Relaxed surfaces of Ni23Ge2Sn4Se3TeCu (P4mm)

Miller indices refer to the conventional cell with roughly a = 3.7 Å, c = 33.0 Å. A slab's termination, or an adsorbate's site, needn't be the most stable one. Unless it was free, the lattice is the bulk crystal's, which may come from another functional.

A (001) slab (1 Cu, 2 Ge, 23 Ni, 3 Se, 4 Sn and 1 Te atoms, net moment 0.5 μB), relaxed in r2SCAN with the first 23 atoms held:
34
Lattice="3.6881 0 0 0 3.6881 0 0 0 44.5694" pbc="T T F"
Ni 1.844 0 12.232
Ni 0 1.844 12.232
Ni 0 0 13.886
Ge 1.844 1.844 13.909
Ni 1.844 0 15.555
Ni 0 1.844 15.555
Ni 0 0 17.369
Sn 1.844 1.844 17.444
Ni 1.844 0 19.28
Ni 0 1.844 19.28
Se 0 0 20.791
Ni 1.844 1.844 21.122
Se 1.844 1.844 23.395
Ni 1.844 0 24.794
Ni 0 1.844 24.794
Sn 0 0 26.634
Ni 1.844 1.844 26.677
Ni 1.844 0 28.502
Ni 0 1.844 28.502
Ge 0 0 30.163
Ni 1.844 1.844 30.164
Ni 1.844 0 31.826
Ni 0 1.844 31.826
Se 0 0 7.121
Ni 1.844 0 8.524
Ni 0 1.844 8.524
Ni 0 0 10.403
Sn 1.844 1.844 10.367
Sn 0 0 33.676
Ni 1.844 1.844 33.683
Ni 1.844 0 35.511
Ni 0 1.844 35.511
Cu 0 0 37.157
Te 1.844 1.844 37.432

A (101) slab (3 Cu, 6 Ge, 69 Ni, 9 Se, 12 Sn and 3 Te atoms, net moment 4.5 μB), relaxed in r2SCAN with the first 34 atoms held:
102
Lattice="3.6881 0 0 0 32.9683 0 0 0 24.8386" pbc="T T F"
Ni 1.844 10.408 10.805
Ni 0 27.01 10.818
Sn 0 12.236 11.011
Sn 1.844 28.839 11.024
Ni 1.844 14.093 11.22
Ni 0 30.687 11.232
Ge 0 15.743 11.406
Ge 1.844 32.353 11.42
Ni 0 1.02 11.604
Ni 1.844 17.395 11.592
Sn 1.844 2.898 11.815
Sn 0 19.247 11.8
Ni 0 4.722 12.021
Ni 1.844 21.071 12.005
Ni 1.844 6.553 12.227
Cu 0 22.964 12.219
Se 1.844 8.812 12.481
Se 0 25.42 12.495
Ni 0 10.201 12.637
Ni 1.844 26.804 12.651
Ni 1.844 12.072 12.848
Ni 0 28.662 12.86
Ni 0 13.886 13.052
Ni 1.844 30.48 13.065
Ni 1.844 15.537 13.238
Ni 0 32.124 13.25
Ni 1.844 0.814 13.436
Ni 0 17.189 13.424
Ni 0 2.617 13.639
Ni 1.844 19.016 13.63
Ni 0 20.865 13.838
Ni 1.844 4.516 13.853
Se 0 6.018 14.022
Te 1.844 22.603 14.034
Sn 0 12.812 7.217
Sn 1.844 29.495 7.192
Ni 1.844 11.096 7.332
Ni 0 27.812 7.276
Ni 1.844 14.627 7.691
Ni 0 31.265 7.699
Ge 0 16.153 7.817
Ge 1.844 32.794 7.842
Sn 0 19.512 7.875
Ni 0 1.352 8.049
Sn 1.844 3.298 8.02
Ni 1.844 17.664 8.022
Cu 0 22.636 8.059
Ni 1.844 21.136 8.335
Ni 0 5.041 8.565
Se 1.844 9.241 8.723
Se 0 25.986 8.667
Ni 0 10.662 8.947
Ni 1.844 27.368 8.915
Ni 1.844 6.963 9.03
Ni 1.844 12.58 9.209
Ni 0 29.219 9.213
Ni 0 14.306 9.421
Ni 1.844 30.922 9.429
Ni 1.844 15.942 9.675
Ni 0 32.556 9.686
Ni 1.844 1.252 9.799
Ni 0 17.602 9.784
Ni 1.844 19.325 9.941
Ni 0 2.992 9.954
Ni 0 21.184 10.135
Te 1.844 22.94 10.088
Ni 1.844 4.823 10.202
Se 0 6.47 10.411
Ni 1.844 9.915 14.508
Ni 0 26.492 14.548
Sn 0 11.777 14.669
Sn 1.844 28.356 14.69
Ni 1.844 13.667 14.827
Ni 0 30.249 14.837
Ge 0 15.341 14.993
Ge 1.844 31.925 15.007
Ni 0 0.611 15.213
Ni 1.844 17.006 15.202
Sn 1.844 2.487 15.442
Sn 0 18.87 15.426
Ni 0 4.336 15.662
Ni 1.844 20.754 15.743
Ni 1.844 6.116 16.253
Ni 0 9.804 16.256
Cu 0 22.529 16.292
Ni 1.844 26.386 16.304
Se 1.844 8.502 16.413
Ni 1.844 11.718 16.395
Ni 0 28.293 16.414
Ni 0 13.542 16.518
Se 0 25.069 16.46
Ni 1.844 30.125 16.532
Ni 1.844 15.146 16.722
Ni 0 31.722 16.734
Ni 1.844 0.373 16.897
Ni 0 16.752 16.883
Ni 0 2.153 17.158
Ni 1.844 18.509 17.168
Ni 1.844 3.944 17.462
Ni 0 20.18 17.517
Se 0 5.298 17.834
Te 1.844 21.572 18.215

A (102) slab (3 Cu, 6 Ge, 69 Ni, 9 Se, 12 Sn and 3 Te atoms, net moment 4 μB), relaxed in r2SCAN with the first 47 atoms held:
102
Lattice="3.6881 0 0 0 33.5815 0 0 0 27.7893" pbc="T T F"
Ni 0 12.215 11.526
Se 0 4.288 11.632
Ni 0 29.114 11.551
Cu 0 21.33 11.688
Ni 1.844 13.836 11.891
Ge 1.844 30.75 11.919
Se 0 23.741 12.231
Ni 0 15.457 12.256
Ni 0 32.355 12.281
Ni 1.844 8.192 12.511
Ni 1.844 25.099 12.537
Sn 1.844 0.617 12.696
Ni 1.844 17.251 12.66
Sn 0 9.988 12.915
Ni 0 26.923 12.948
Ni 0 2.408 13.099
Ni 0 19.066 13.069
Ni 1.844 11.81 13.325
Ni 1.844 28.709 13.35
Ni 1.844 4.205 13.503
Te 1.844 20.773 13.453
Ge 0 13.43 13.69
Ni 0 30.322 13.713
Se 1.844 6.423 14.003
Ni 1.844 15.052 14.055
Ni 1.844 31.95 14.08
Ni 0 7.787 14.31
Ni 0 24.694 14.336
Ni 0 0.139 14.478
Sn 0 16.871 14.465
Ni 1.844 9.624 14.724
Sn 1.844 26.49 14.74
Ni 1.844 2.003 14.898
Ni 1.844 18.661 14.868
Ni 0 11.405 15.124
Ni 0 28.303 15.149
Se 0 3.477 15.23
Cu 0 20.519 15.286
Ni 1.844 13.026 15.489
Ge 1.844 29.94 15.517
Se 0 22.931 15.829
Ni 0 14.647 15.855
Ni 0 31.545 15.879
Ni 1.844 7.382 16.109
Ni 1.844 24.289 16.135
Ni 1.844 16.441 16.258
Sn 1.844 33.389 16.294
Ni 0 26.743 7.275
Sn 1.844 28.411 7.388
Ni 0 30.088 8.101
Se 0 24.775 8.442
Ge 1.844 31.582 8.405
Ni 1.844 26.114 8.848
Ni 0 33.063 8.778
Sn 1.844 1.405 8.95
Ni 1.844 9.245 9.131
Sn 0 10.955 9.187
Ni 0 27.893 9.38
Ni 0 3.067 9.654
Ni 1.844 12.703 9.823
Ni 1.844 29.548 9.786
Ge 0 14.249 10.162
Ni 0 31.14 10.222
Ni 1.844 4.958 10.348
Se 1.844 7.256 10.316
Ni 1.844 15.81 10.548
Ni 1.844 32.777 10.512
Ni 0 8.645 10.692
Sn 0 17.708 10.742
Ni 0 25.519 10.658
Ni 0 0.903 10.852
Sn 1.844 27.287 11.14
Ni 1.844 10.523 11.157
Ni 1.844 2.697 11.284
Ni 1.844 19.388 11.378
Sn 0 9.163 16.503
Ni 0 26.169 16.454
Ni 0 1.625 16.676
Ni 0 18.262 16.706
Ni 1.844 27.968 16.813
Ni 1.844 10.999 16.871
Ge 0 12.613 17.182
Ni 0 29.545 17.202
Te 1.844 19.84 17.315
Ni 1.844 3.371 17.412
Ni 1.844 31.15 17.537
Ni 1.844 14.209 17.567
Se 1.844 5.727 17.834
Ni 0 7.029 17.844
Ni 0 32.899 17.964
Sn 0 16.005 18.09
Ni 1.844 8.896 18.218
Ni 1.844 1.094 18.428
Ni 1.844 17.713 18.498
Ni 0 10.685 18.555
Se 0 2.407 18.919
Ni 1.844 12.201 18.938
Ni 0 13.669 19.272
Ni 1.844 15.073 19.78
Cu 0 18.435 19.751
Ni 0 16.08 20.634
Te 1.844 17.526 21.391

A (100) slab (3 Cu, 6 Ge, 69 Ni, 9 Se, 12 Sn and 3 Te atoms, net moment 0.6 μB), relaxed in r2SCAN with the first 34 atoms held:
102
Lattice="3.6881 0 0 0 32.7614 0 0 0 23.5004" pbc="T T F"
Ni 1.844 1.65 10.828
Ni 0 3.464 10.828
Ni 1.844 5.375 10.828
Se 0 6.886 10.828
Ni 1.844 10.889 10.828
Sn 0 12.729 10.828
Ni 1.844 14.597 10.828
Ge 0 16.258 10.828
Ni 1.844 17.92 10.828
Sn 0 19.784 10.828
Ni 1.844 21.619 10.828
Cu 0 23.524 10.828
Se 0 25.996 10.828
Ni 1.844 27.389 10.828
Ni 0 29.258 10.828
Ni 1.844 31.088 10.828
Ni 0 32.742 10.828
Ge 1.844 0.004 12.672
Ni 0 1.65 12.672
Sn 1.844 3.539 12.672
Ni 0 5.375 12.672
Ni 1.844 7.217 12.672
Se 1.844 9.49 12.672
Ni 0 10.889 12.672
Ni 1.844 12.772 12.672
Ni 0 14.597 12.672
Ni 1.844 16.258 12.672
Ni 0 17.92 12.672
Ni 1.844 19.759 12.672
Ni 0 21.619 12.672
Te 1.844 23.369 12.672
Ni 0 27.389 12.672
Sn 1.844 29.229 12.672
Ni 0 31.088 12.672
Se 0 26.074 6.801
Se 0 6.573 6.97
Sn 0 12.897 6.988
Sn 0 19.748 6.977
Cu 0 23.511 6.975
Ni 1.844 5.165 7.148
Ni 1.844 27.365 7.15
Ge 0 16.296 7.229
Ni 1.844 21.516 7.197
Ni 1.844 1.594 7.341
Ni 0 3.375 7.266
Ni 1.844 11.205 7.289
Ni 1.844 14.752 7.26
Ni 1.844 17.849 7.261
Ni 0 29.284 7.251
Ni 1.844 31.121 7.343
Ni 0 32.731 7.321
Ni 1.844 7.193 8.564
Te 1.844 23.362 8.845
Se 1.844 9.518 8.867
Ni 0 10.947 8.944
Ni 0 21.607 8.939
Ni 0 27.277 8.892
Ni 0 1.648 9.041
Sn 1.844 3.537 9.022
Ni 0 5.397 9.015
Ni 1.844 12.883 8.995
Ni 0 14.62 9.015
Ni 0 17.958 9.006
Ni 1.844 19.732 8.954
Sn 1.844 29.152 8.969
Ni 0 31.052 9.04
Ni 1.844 16.282 9.078
Ge 1.844 32.739 9.06
Ni 0 0.003 14.422
Ge 0 16.259 14.439
Ni 1.844 1.671 14.49
Ni 0 3.423 14.528
Ni 1.844 5.289 14.499
Se 0 6.939 14.463
Sn 0 12.686 14.515
Ni 1.844 14.581 14.459
Ni 1.844 17.934 14.457
Sn 0 19.811 14.473
Ni 0 29.363 14.506
Ni 1.844 31.104 14.484
Ni 1.844 10.83 14.553
Ni 1.844 21.705 14.58
Ni 1.844 27.439 14.565
Se 0 26.008 14.666
Cu 0 23.449 14.94
Ni 1.844 7.386 15.82
Ni 0 5.304 16.133
Ni 0 1.576 16.238
Ni 1.844 12.816 16.235
Ni 0 14.642 16.155
Ni 1.844 16.258 16.18
Ni 0 17.87 16.161
Ni 0 27.702 16.235
Ni 0 31.234 16.237
Ge 1.844 0.021 16.267
Ni 0 10.887 16.295
Ni 1.844 19.631 16.251
Ni 0 21.288 16.448
Sn 1.844 3.509 16.477
Sn 1.844 29.387 16.513
Se 1.844 9.58 16.567
Te 1.844 22.764 16.962

A (103) slab (3 Cu, 6 Ge, 69 Ni, 9 Se, 12 Sn and 3 Te atoms, net moment 4 μB), relaxed in r2SCAN with the first 38 atoms held:
102
Lattice="3.6881 0 0 0 34.5793 0 0 0 24.2999" pbc="T T F"
Ni 1.844 10.33 10.138
Ni 0 27.72 10.171
Sn 0 17.564 10.634
Sn 1.844 0.403 10.678
Ni 0 12.059 10.722
Ni 1.844 29.454 10.757
Ni 1.844 19.303 11.221
Ni 0 2.142 11.265
Ni 1.844 7.956 11.282
Ni 1.844 13.633 11.253
Ni 0 25.359 11.32
Ni 0 31.02 11.286
Ni 0 15.208 11.785
Cu 0 21.107 11.831
Ni 1.844 32.602 11.82
Ni 1.844 3.887 11.855
Sn 0 9.699 11.871
Sn 1.844 27.102 11.909
Ni 1.844 16.95 12.373
Ni 0 34.321 12.401
Ni 1.844 11.469 12.469
Ni 0 28.864 12.504
Se 1.844 6.041 12.582
Se 0 23.449 12.622
Ni 1.844 1.552 13.012
Ni 0 7.366 13.029
Ge 0 13.043 13
Ni 0 18.713 12.969
Ge 1.844 30.452 13.041
Ni 1.844 24.769 13.067
Se 0 2.984 13.496
Ni 1.844 14.618 13.532
Te 1.844 20.37 13.528
Ni 1.844 9.15 13.632
Ni 0 32.012 13.567
Ni 0 26.54 13.666
Sn 0 16.384 14.128
Sn 1.844 33.802 14.172
Sn 0 18.477 7.051
Sn 1.844 1.454 7.179
Ni 0 13.401 7.514
Ni 1.844 30.832 7.542
Ni 1.844 20.089 7.674
Cu 0 21.625 7.687
Ni 0 3.121 7.993
Ni 1.844 9.224 8.027
Ni 1.844 14.808 7.959
Ni 0 32.221 8.001
Ni 0 26.657 8.052
Sn 0 10.932 8.162
Sn 1.844 28.36 8.18
Ni 0 16.271 8.372
Ni 1.844 33.705 8.394
Ni 1.844 4.916 8.811
Ni 0 0.821 8.885
Ni 1.844 17.972 8.862
Se 1.844 7.179 9.041
Ni 1.844 12.587 8.987
Ni 0 29.985 9.01
Se 0 24.621 9.071
Ni 0 8.531 9.536
Ni 0 19.815 9.467
Ni 1.844 2.615 9.552
Ge 0 14.202 9.647
Ni 1.844 25.967 9.56
Te 1.844 21.517 9.726
Ge 1.844 31.607 9.685
Se 0 4.175 10.059
Ni 1.844 15.803 10.126
Ni 0 33.219 10.144
Ni 0 10.878 14.18
Ni 1.844 28.27 14.218
Ni 1.844 12.479 14.617
Ni 0 0.976 14.746
Ni 1.844 6.729 14.724
Ni 0 29.869 14.657
Ni 1.844 18.155 14.798
Ni 0 24.094 14.785
Ni 0 14.063 15.255
Ni 1.844 31.476 15.296
Sn 0 8.617 15.476
Sn 1.844 25.998 15.518
Ni 1.844 2.571 15.704
Cu 0 19.745 15.679
Ni 1.844 10.458 15.886
Ni 1.844 15.657 15.86
Ni 0 27.844 15.921
Ni 0 33.072 15.891
Se 1.844 4.848 16.297
Ni 0 6.129 16.27
Ni 1.844 23.499 16.345
Ge 0 11.933 16.413
Se 0 22.204 16.364
Ge 1.844 29.34 16.44
Ni 1.844 0.181 16.454
Ni 0 17.204 16.452
Ni 1.844 13.364 16.735
Ni 0 30.785 16.767
Ni 1.844 7.678 16.878
Ni 0 25.05 16.926
Se 0 1.471 17.051
Te 1.844 18.453 17.387
